Relaxed structures: Pm-3m Pd3Sn(100) on I4/mcm Zr2Ni(211)

8 cells of Pd3Sn(100) on 3 of Zr2Ni(211), with [01-2] along [11-3]; the film is strained by +2.7% and −1.2% in the plane and −0.6% along its normal. The learned potential PET-MAD placed the film on the substrate, for up to three pairs of terminations. DFT then relaxed up to 6 Å on each side of the interface, with the rest of the substrate held and the rest of the film rigid, and the same atoms of each slab alone.

The interface (30 Ni, 72 Pd, 24 Sn and 60 Zr atoms), relaxed in r2SCAN+rVV10:
186
Lattice="3.9083 8.1971 0 -11.8688 8.1971 0 0 0 38.4" pbc="T T F"
Ni -0.915 1.471 7.364
Ni -7.525 9.668 7.364
Ni -2.265 9.668 7.364
Ni 1.888 7.75 8.397
Ni -8.631 7.75 8.397
Ni -3.372 7.75 8.397
Zr -4.686 3.38 8.59
Zr 0.573 3.38 8.59
Zr -6.037 11.577 8.59
Zr -11.255 8.347 8.912
Zr -5.996 8.347 8.912
Zr -0.737 8.347 8.912
Zr -7.317 5.499 8.957
Zr -2.058 5.499 8.957
Zr -8.668 13.696 8.957
Zr -2.062 2.138 9.44
Ni -4.721 5.9 9.422
Ni 0.538 5.9 9.422
Zr -8.671 10.335 9.44
Zr -3.412 10.335 9.44
Ni -6.072 14.098 9.422
Ni -0.736 4.052 10.75
Ni -7.345 12.249 10.75
Ni -2.086 12.249 10.75
Zr -8.579 7.776 11.02
Zr -3.32 7.776 11.02
Zr 1.939 7.776 11.02
Zr 0.627 1.705 11.423
Zr -5.982 9.902 11.423
Zr -0.723 9.902 11.423
Zr -3.368 4.488 11.457
Zr 1.891 4.488 11.457
Zr -4.719 12.685 11.457
Zr -5.993 6.577 11.827
Zr -0.734 6.577 11.827
Zr -7.344 14.774 11.827
Ni -2.01 2.171 12.115
Ni -8.62 10.368 12.115
Ni -3.361 10.368 12.115
Ni -9.915 8.488 13.353
Ni -4.656 8.488 13.353
Ni 0.603 8.488 13.353
Zr -0.671 4.066 13.57
Zr -7.281 12.263 13.57
Zr -2.022 12.263 13.57
Zr -0.675 0.727 14.004
Zr -8.588 6.166 13.965
Zr -3.329 6.166 13.965
Zr 1.93 6.166 13.965
Zr -7.285 8.925 14.004
Zr -2.026 8.925 14.004
Zr -3.343 2.843 14.419
Zr -9.944 11.034 14.44
Zr -4.686 11.035 14.411
Ni -5.944 6.609 14.585
Ni -0.706 6.603 14.595
Ni -7.317 14.794 14.599
Ni -2.012 4.717 15.875
Ni -8.625 12.886 15.882
Ni -3.336 12.937 15.886
Zr -9.878 8.466 16.095
Zr 0.593 8.499 16.102
Zr -4.595 8.565 16.113
Zr -5.945 13.284 16.44
Zr 0.583 5.13 16.526
Zr -4.623 5.22 16.517
Zr -7.213 10.531 16.467
Zr -2.055 10.631 16.527
Zr -0.673 2.367 16.562
Zr -7.257 7.276 16.87
Zr -2.037 7.313 16.933
Zr 3.184 7.258 16.901
Ni -3.288 2.855 17.15
Ni -9.929 10.988 17.218
Ni -4.613 11.106 17.335
Ni -0.686 9.182 18.435
Ni -11.17 9.121 18.54
Ni -5.85 9.246 18.452
Zr -8.531 12.73 18.474
Zr -1.965 4.828 18.614
Zr -3.309 13.024 18.648
Zr -4.611 6.947 18.905
Zr -8.554 9.438 18.921
Zr -5.996 14.787 18.904
Zr 0.583 6.732 18.976
Zr 1.782 9.626 19.138
Zr -4.563 3.596 19.32
Zr -3.133 9.785 19.35
Zr 0.568 3.329 19.61
Pd 3.308 7.278 19.699
Pd -7.132 7.421 19.93
Zr -5.86 11.389 19.918
Pd -2.088 7.407 19.991
Pd 2.011 5.15 20.841
Pd -5.008 8.883 20.939
Pd -7.273 13.329 20.93
Pd -10.018 8.202 21.005
Pd -0.662 9.731 21.041
Pd -8.678 10.861 21.011
Pd -2.426 3.538 21.063
Pd -2.693 11.859 21.134
Pd -4.654 13.743 21.144
Pd -0.584 5.517 21.191
Pd -4.405 5.697 21.168
Pd -0.468 1.49 21.284
Pd 1.224 7.76 21.394
Pd -6.603 10.026 22.931
Sn -4.551 3.585 23.046
Pd -6.5 5.817 23.05
Sn -8.334 7.888 23.042
Pd -2.764 9.734 22.967
Sn -0.493 3.624 23.148
Pd -2.541 5.721 23.137
Sn -0.766 7.809 23.138
Sn -4.622 11.895 23.134
Sn -4.533 7.7 23.233
Sn 3.396 7.762 23.154
Pd 1.359 9.885 23.166
Pd -10.293 9.997 23.169
Pd 1.342 5.769 23.336
Sn -8.461 12.127 23.307
Pd -6.455 14.188 23.274
Pd -2.603 11.918 25.035
Pd -0.537 1.659 25.1
Pd -2.544 3.717 25.113
Pd -4.542 5.722 25.115
Pd -8.401 5.807 25.137
Pd -2.602 7.835 25.145
Pd -6.501 7.856 25.093
Pd 1.343 7.878 25.133
Pd -8.414 9.924 25.132
Pd -4.586 9.888 25.072
Pd -0.66 9.885 25.074
Pd -6.483 11.979 25.129
Pd 1.396 3.739 25.194
Pd -0.63 5.793 25.168
Pd -10.376 7.921 25.169
Pd -8.484 14.062 25.188
Sn -4.51 3.75 27.078
Sn -0.566 3.75 27.078
Pd -6.492 5.801 27.114
Pd -2.548 5.801 27.114
Pd 1.396 5.801 27.114
Sn -8.472 7.849 27.078
Sn -4.528 7.849 27.078
Sn -0.584 7.849 27.078
Sn 3.361 7.849 27.078
Pd -10.455 9.899 27.114
Pd -6.51 9.899 27.114
Pd -2.566 9.899 27.114
Pd 1.378 9.899 27.114
Sn -8.49 11.947 27.078
Sn -4.546 11.947 27.078
Pd -6.528 13.998 27.114
Pd -0.557 1.704 29.094
Pd -2.537 3.754 29.083
Pd 1.407 3.754 29.083
Pd -4.52 5.803 29.094
Pd -0.575 5.803 29.094
Pd -10.444 7.853 29.083
Pd -6.499 7.853 29.083
Pd -2.555 7.853 29.083
Pd 1.389 7.852 29.083
Pd -8.482 9.901 29.094
Pd -4.538 9.901 29.094
Pd -0.593 9.901 29.094
Pd -6.517 11.951 29.083
Pd -2.573 11.951 29.083
Pd -8.5 14 29.094
Pd -4.556 14 29.094
Sn -4.511 3.752 31.002
Sn -0.567 3.752 31.002
Pd -6.491 5.803 31.033
Pd -2.546 5.803 31.033
Pd 1.398 5.803 31.033
Sn -8.473 7.851 31.002
Sn -4.529 7.851 31.002
Sn -0.585 7.851 31.002
Sn 3.359 7.851 31.002
Pd -10.453 9.901 31.033
Pd -6.509 9.901 31.033
Pd -2.564 9.901 31.033
Pd 1.38 9.901 31.033
Sn -8.491 11.95 31.002
Sn -4.547 11.95 31.002
Pd -6.527 14 31.033

The strained slab of Pm-3m Pd3Sn(100) alone (72 Pd and 24 Sn atoms), relaxed in r2SCAN+rVV10:
96
Lattice="3.9083 8.1971 0 -11.8688 8.1971 0 0 0 23.04" pbc="T T F"
Pd -0.533 1.697 6.636
Pd -4.495 5.795 6.636
Pd -0.551 5.795 6.636
Pd -8.457 9.894 6.636
Pd -4.513 9.894 6.636
Pd -0.569 9.894 6.636
Pd -8.475 13.992 6.636
Pd -4.531 13.992 6.636
Pd -2.514 3.746 6.651
Pd 1.431 3.746 6.651
Pd -10.42 7.845 6.651
Pd -6.476 7.845 6.651
Pd -2.532 7.845 6.651
Pd 1.413 7.845 6.651
Pd -6.494 11.943 6.651
Pd -2.55 11.943 6.651
Sn -4.486 3.746 8.459
Sn -0.541 3.746 8.459
Sn -8.448 7.845 8.459
Sn -4.504 7.845 8.459
Sn -0.559 7.845 8.459
Sn 3.385 7.845 8.459
Sn -8.466 11.943 8.459
Sn -4.522 11.943 8.459
Pd -6.467 5.796 8.566
Pd -2.523 5.796 8.566
Pd 1.422 5.796 8.566
Pd -10.429 9.894 8.566
Pd -6.485 9.894 8.566
Pd -2.541 9.894 8.566
Pd 1.404 9.894 8.566
Pd -6.503 13.993 8.566
Pd -0.533 1.697 10.509
Pd -2.513 3.747 10.509
Pd 1.431 3.747 10.509
Pd -4.495 5.796 10.509
Pd -0.551 5.796 10.509
Pd -10.42 7.845 10.509
Pd -6.476 7.846 10.509
Pd -2.531 7.846 10.509
Pd 1.413 7.846 10.509
Pd -8.457 9.895 10.509
Pd -4.513 9.895 10.509
Pd -0.569 9.895 10.509
Pd -6.494 11.944 10.509
Pd -2.549 11.944 10.509
Pd -8.475 13.993 10.509
Pd -4.531 13.993 10.509
Sn -4.485 3.746 12.439
Sn -0.541 3.746 12.439
Sn -8.447 7.844 12.439
Sn -4.503 7.845 12.439
Sn -0.559 7.845 12.439
Sn 3.386 7.845 12.439
Sn -8.465 11.943 12.439
Sn -4.521 11.943 12.439
Pd -6.468 5.797 12.475
Pd -2.523 5.797 12.475
Pd 1.421 5.797 12.475
Pd -10.43 9.895 12.475
Pd -6.485 9.895 12.475
Pd -2.541 9.895 12.475
Pd 1.403 9.895 12.475
Pd -6.503 13.994 12.475
Pd -2.512 3.75 14.444
Pd 1.432 3.75 14.444
Pd -10.419 7.848 14.444
Pd -6.475 7.848 14.444
Pd -2.53 7.848 14.444
Pd 1.414 7.848 14.444
Pd -6.492 11.947 14.444
Pd -2.548 11.947 14.444
Pd -0.532 1.7 14.455
Pd -4.495 5.798 14.455
Pd -0.55 5.798 14.455
Pd -8.457 9.897 14.455
Pd -4.513 9.897 14.455
Pd -0.568 9.897 14.455
Pd -8.475 13.996 14.455
Pd -4.531 13.996 14.455
Sn -4.486 3.748 16.363
Sn -0.542 3.748 16.363
Pd -6.466 5.798 16.394
Pd -2.521 5.798 16.394
Pd 1.423 5.798 16.394
Sn -8.448 7.847 16.363
Sn -4.504 7.847 16.363
Sn -0.56 7.847 16.363
Sn 3.384 7.847 16.363
Pd -10.428 9.897 16.394
Pd -6.484 9.897 16.394
Pd -2.539 9.897 16.394
Pd 1.405 9.897 16.394
Sn -8.466 11.945 16.363
Sn -4.522 11.945 16.363
Pd -6.502 13.996 16.394

The interface (30 Ni, 72 Pd, 24 Sn and 60 Zr atoms), relaxed in r2SCAN+rVV10:
186
Lattice="3.9083 8.1971 0 -11.8688 8.1971 0 0 0 35.84" pbc="T T F"
Ni -8.618 7.766 6.566
Ni -3.359 7.766 6.566
Ni 1.9 7.766 6.566
Zr -4.622 3.438 6.748
Zr 0.637 3.438 6.748
Zr -5.972 11.635 6.748
Zr -7.339 5.47 7.077
Zr -2.08 5.47 7.077
Zr -11.254 8.275 7.069
Zr -5.995 8.275 7.069
Zr -0.736 8.275 7.069
Zr -8.69 13.667 7.077
Zr -2.062 2.168 7.475
Zr -8.672 10.365 7.475
Zr -3.413 10.365 7.475
Ni -4.754 5.888 7.57
Ni 0.505 5.888 7.57
Ni -6.105 14.085 7.57
Ni -0.731 4.052 8.898
Ni -7.341 12.249 8.898
Ni -2.082 12.249 8.898
Zr -8.589 7.822 9.104
Zr -3.33 7.822 9.104
Zr 1.929 7.822 9.104
Zr 0.639 1.714 9.488
Zr -5.971 9.912 9.488
Zr -0.712 9.912 9.488
Zr -3.36 4.481 9.566
Zr 1.899 4.481 9.566
Zr -4.711 12.679 9.566
Zr -5.992 6.596 9.947
Zr -0.733 6.596 9.947
Zr -7.343 14.793 9.947
Ni -1.999 2.169 10.194
Ni -8.609 10.366 10.194
Ni -3.35 10.366 10.194
Ni -9.915 8.488 11.454
Ni -4.656 8.488 11.454
Ni 0.603 8.488 11.454
Zr -0.671 4.066 11.671
Zr -7.281 12.263 11.671
Zr -2.022 12.263 11.671
Zr -0.675 0.727 12.105
Zr -8.588 6.166 12.066
Zr -3.329 6.166 12.066
Zr 1.93 6.166 12.066
Zr -7.285 8.925 12.105
Zr -2.026 8.925 12.105
Zr -3.333 2.828 12.5
Zr -9.943 11.025 12.5
Zr -4.684 11.025 12.5
Ni -5.918 6.594 12.721
Ni -0.654 6.626 12.71
Ni -7.357 14.755 12.717
Ni -1.931 4.781 14.01
Ni -8.667 12.824 14.004
Zr -9.861 8.321 14.096
Ni -3.443 12.954 14.108
Zr -4.505 8.572 14.215
Zr 0.616 8.623 14.227
Zr -2.083 10.812 14.52
Zr -7.424 10.372 14.605
Zr -0.745 2.354 14.701
Zr 0.645 5.15 14.704
Zr -6.191 13.257 14.673
Zr -4.497 5.44 14.781
Zr -7.149 7.188 14.95
Zr 3.085 7.175 15.044
Zr -1.824 7.324 15.05
Ni -3.349 3.147 15.228
Ni -9.914 10.903 15.233
Ni -4.738 10.989 15.323
Ni -10.9 8.837 16.276
Ni -0.824 9.641 16.352
Ni -5.747 8.865 16.506
Zr -8.939 12.68 16.835
Zr -1.707 4.837 16.867
Zr -4.015 13.034 16.852
Zr 0.781 6.831 17.275
Zr -3.901 7.122 17.327
Zr -8.515 8.737 17.261
Zr -2.595 1.936 17.411
Zr -3.275 10.041 17.379
Zr -6.423 11.064 17.398
Zr -6.777 14.646 17.422
Zr -4.918 4.157 17.468
Ni -6.443 6.669 17.518
Ni 2.975 8.338 17.545
Zr 0.609 2.676 17.561
Ni -1.529 7.982 17.693
Pd -8.574 6.571 19.108
Pd -10.699 8.608 19.149
Pd -8.738 10.764 19.088
Pd 1.064 4.571 19.229
Pd 3.064 6.444 19.227
Pd -6.584 8.609 19.184
Pd -0.989 10.313 19.169
Pd -2.906 4.296 19.275
Pd -2.931 12.609 19.342
Pd -1.023 6.321 19.406
Pd -6.73 12.751 19.421
Pd 1.039 8.395 19.496
Pd -4.813 10.661 19.51
Pd -0.958 2.312 19.62
Pd -4.873 6.303 19.601
Pd -3.03 8.423 19.664
Sn -8.753 8.564 21.181
Sn 3.11 8.426 21.345
Pd -10.607 10.59 21.326
Sn -8.799 12.68 21.27
Pd -6.735 14.79 21.319
Pd -3.017 2.35 21.419
Sn -4.846 4.308 21.403
Sn -0.86 4.371 21.396
Pd 1.057 6.392 21.432
Pd -6.926 6.49 21.388
Sn -0.918 8.431 21.411
Pd -6.945 10.545 21.356
Pd -2.791 10.584 21.421
Sn -4.875 12.636 21.415
Pd -2.868 6.294 21.466
Sn -4.963 8.533 21.454
Pd -0.863 2.326 23.264
Pd -4.876 6.437 23.348
Pd -2.916 8.477 23.325
Pd 1.097 8.489 23.346
Pd -4.881 10.562 23.33
Pd -6.862 12.605 23.304
Pd -8.793 14.637 23.33
Pd -2.86 4.36 23.408
Pd 1.091 4.38 23.368
Pd -0.905 6.448 23.392
Pd -8.807 6.452 23.391
Pd -10.742 8.522 23.35
Pd -6.872 8.502 23.371
Pd -0.933 10.503 23.446
Pd -8.806 10.559 23.393
Pd -2.902 12.605 23.368
Pd -2.862 2.342 25.341
Pd 1.083 2.342 25.341
Sn -4.841 4.389 25.304
Sn -0.897 4.389 25.304
Pd -6.824 6.44 25.341
Pd -2.88 6.44 25.341
Pd 1.065 6.44 25.341
Sn -8.803 8.488 25.304
Sn -4.859 8.488 25.304
Sn -0.915 8.488 25.304
Sn 3.029 8.488 25.304
Pd -6.842 10.539 25.341
Pd -2.898 10.539 25.341
Sn -8.822 12.587 25.304
Sn -4.877 12.587 25.304
Pd -6.86 14.637 25.341
Pd -0.889 2.344 27.321
Pd -2.869 4.393 27.309
Pd 1.076 4.393 27.309
Pd -8.795 6.442 27.321
Pd -4.851 6.442 27.321
Pd -0.907 6.442 27.321
Pd 3.038 6.442 27.321
Pd -10.775 8.492 27.309
Pd -6.831 8.492 27.309
Pd -2.887 8.492 27.309
Pd 1.058 8.492 27.309
Pd -8.813 10.541 27.321
Pd -4.869 10.541 27.321
Pd -0.925 10.541 27.321
Pd -6.849 12.59 27.309
Pd -2.905 12.59 27.309
Sn -4.843 4.392 29.229
Sn -0.898 4.392 29.229
Sn -8.805 8.49 29.229
Sn -4.861 8.49 29.229
Sn -0.916 8.49 29.229
Sn 3.028 8.49 29.229
Sn -8.823 12.589 29.229
Sn -4.879 12.589 29.229
Pd -2.86 2.343 29.26
Pd 1.085 2.343 29.26
Pd -6.822 6.442 29.26
Pd -2.878 6.442 29.26
Pd 1.066 6.442 29.26
Pd -6.84 10.541 29.26
Pd -2.896 10.541 29.26
Pd -6.858 14.639 29.26

The interface (30 Ni, 72 Pd, 24 Sn and 60 Zr atoms), relaxed in r2SCAN+rVV10:
186
Lattice="3.9083 8.1971 0 -11.8688 8.1971 0 0 0 35.84" pbc="T T F"
Zr -7.299 7.164 6.506
Zr -2.04 7.164 6.506
Zr 3.219 7.164 6.506
Zr -10.148 9.286 6.823
Zr -4.889 9.286 6.823
Zr 0.37 9.286 6.823
Zr -1.856 3.687 6.853
Zr -8.466 11.884 6.853
Zr -3.207 11.884 6.853
Zr -4.748 5.96 7.285
Zr 0.511 5.96 7.285
Zr -6.099 14.157 7.285
Ni -0.875 1.367 7.353
Ni -7.485 9.564 7.353
Ni -2.226 9.564 7.353
Ni -8.697 7.777 8.637
Ni -3.438 7.777 8.637
Ni 1.822 7.777 8.637
Zr -4.615 3.397 8.822
Zr 0.644 3.397 8.822
Zr -5.966 11.594 8.822
Zr -7.265 5.419 9.196
Zr -2.006 5.419 9.196
Zr -8.616 13.616 9.196
Zr -11.295 8.237 9.321
Zr -6.036 8.237 9.321
Zr -0.776 8.237 9.321
Zr -2.055 2.175 9.67
Zr -8.665 10.373 9.67
Zr -3.406 10.373 9.67
Ni -4.662 5.922 9.946
Ni 0.597 5.922 9.946
Ni -6.013 14.12 9.946
Ni -0.698 4.043 11.193
Ni -7.308 12.241 11.193
Ni -2.049 12.241 11.193
Zr -8.59 7.836 11.376
Zr -3.331 7.836 11.376
Zr 1.928 7.836 11.376
Zr 0.627 1.741 11.8
Zr -3.329 4.5 11.839
Zr 1.93 4.5 11.839
Zr -5.982 9.939 11.8
Zr -0.723 9.939 11.8
Zr -4.68 12.697 11.839
Zr -5.987 6.6 12.234
Zr -0.728 6.6 12.234
Zr -7.338 14.797 12.234
Ni -2.002 2.178 12.451
Ni -8.612 10.375 12.451
Ni -3.353 10.375 12.451
Ni 0.601 8.465 13.57
Ni -9.935 8.49 13.694
Ni -4.578 8.498 13.787
Zr -5.928 4.108 13.949
Zr -0.705 4.055 13.953
Zr -7.282 12.282 13.961
Zr -8.591 6.138 14.276
Zr 1.95 6.087 14.325
Zr -7.238 8.963 14.319
Zr -0.666 0.751 14.355
Zr -3.248 6.201 14.385
Zr -2.062 9.011 14.484
Zr -9.949 11.057 14.69
Zr -3.383 2.925 14.794
Zr -4.688 10.989 14.79
Ni -0.645 6.532 15
Ni -5.782 6.61 14.957
Ni -7.355 14.807 15.074
Zr 0.668 8.508 16.012
Ni -3.276 12.867 16.161
Ni -1.913 4.698 16.275
Zr -9.886 8.453 16.291
Ni -8.581 12.884 16.286
Zr -7.182 7.239 16.887
Zr -4.407 8.572 16.927
Zr -7.241 10.607 16.904
Zr 0.658 4.922 17.034
Zr -4.542 5.357 17.071
Zr -5.965 13.535 17.056
Zr -0.915 2.186 17.273
Zr -1.863 10.584 17.279
Ni -9.973 10.895 17.276
Zr -1.637 7.07 17.415
Zr 3.009 7.083 17.445
Ni -4.631 11.175 17.357
Ni -3.315 3.156 17.485
Ni 0.644 8.823 18.254
Ni -10.844 8.845 18.507
Pd -3.706 13.151 18.641
Pd -1.516 4.602 18.89
Ni -5.873 9.555 18.906
Pd -9.073 12.794 18.917
Pd -8.702 7.459 18.987
Pd -5.929 7.109 19.144
Pd 0.636 6.533 19.238
Pd -8.491 10.039 19.157
Pd -6.266 12.023 19.175
Pd -5.096 4.352 19.438
Pd -3.354 6.648 19.386
Pd 0.619 2.891 19.472
Pd -1.496 8.718 19.504
Pd -3.495 10.518 19.511
Pd -7.231 14.686 19.498
Pd 2.689 8.713 19.658
Pd -3.199 2.485 19.85
Pd -7.223 8.613 21.239
Pd -10.954 8.69 21.337
Pd 0.663 4.728 21.414
Sn -1.347 6.576 21.362
Sn 2.638 6.573 21.387
Pd 0.579 8.484 21.45
Pd -3.363 12.748 21.358
Sn -1.188 2.604 21.508
Pd -3.226 4.667 21.457
Sn -9.173 6.519 21.478
Pd -3.421 8.575 21.464
Sn -5.381 10.651 21.465
Sn -1.431 10.674 21.502
Sn -9.245 10.809 21.533
Pd -7.358 12.742 21.483
Sn -5.29 6.514 21.605
Pd 2.641 8.656 23.329
Pd -3.269 2.486 23.351
Pd 0.689 2.503 23.428
Pd -5.276 4.495 23.428
Pd -1.304 4.553 23.447
Pd -7.266 6.583 23.427
Pd -9.178 8.64 23.412
Pd -5.334 8.631 23.428
Pd -1.362 8.661 23.415
Pd -7.275 10.683 23.42
Pd -3.376 10.684 23.407
Pd -5.316 12.733 23.408
Pd -7.279 14.828 23.398
Pd -3.287 6.601 23.466
Pd 0.638 6.614 23.466
Pd -9.268 12.78 23.471
Sn -1.316 2.499 25.374
Pd -3.298 4.55 25.41
Pd 0.646 4.55 25.41
Sn -9.222 6.598 25.374
Sn -5.278 6.598 25.374
Sn -1.334 6.598 25.374
Sn 2.611 6.598 25.374
Pd -11.205 8.648 25.41
Pd -7.261 8.648 25.41
Pd -3.316 8.648 25.41
Pd 0.628 8.648 25.41
Sn -9.24 10.696 25.374
Sn -5.296 10.696 25.374
Sn -1.352 10.696 25.374
Pd -7.279 12.747 25.41
Pd -3.334 12.747 25.41
Pd -3.287 2.503 27.379
Pd 0.657 2.503 27.379
Pd -5.27 4.551 27.39
Pd -1.325 4.551 27.39
Pd -7.25 6.601 27.379
Pd -3.305 6.601 27.379
Pd 0.639 6.601 27.379
Pd -9.232 8.65 27.39
Pd -5.288 8.65 27.39
Pd -1.343 8.65 27.39
Pd 2.601 8.65 27.39
Pd -7.268 10.7 27.379
Pd -3.323 10.7 27.379
Pd -9.25 12.749 27.39
Pd -5.306 12.749 27.39
Pd -7.286 14.798 27.379
Sn -1.317 2.501 29.298
Pd -3.297 4.551 29.329
Pd 0.648 4.551 29.329
Sn -9.224 6.6 29.298
Sn -5.279 6.6 29.298
Sn -1.335 6.6 29.298
Sn 2.609 6.6 29.298
Pd -11.203 8.65 29.329
Pd -7.259 8.65 29.329
Pd -3.315 8.65 29.329
Pd 0.63 8.65 29.329
Sn -9.242 10.698 29.298
Sn -5.297 10.698 29.298
Sn -1.353 10.698 29.298
Pd -7.277 12.748 29.329
Pd -3.333 12.748 29.329
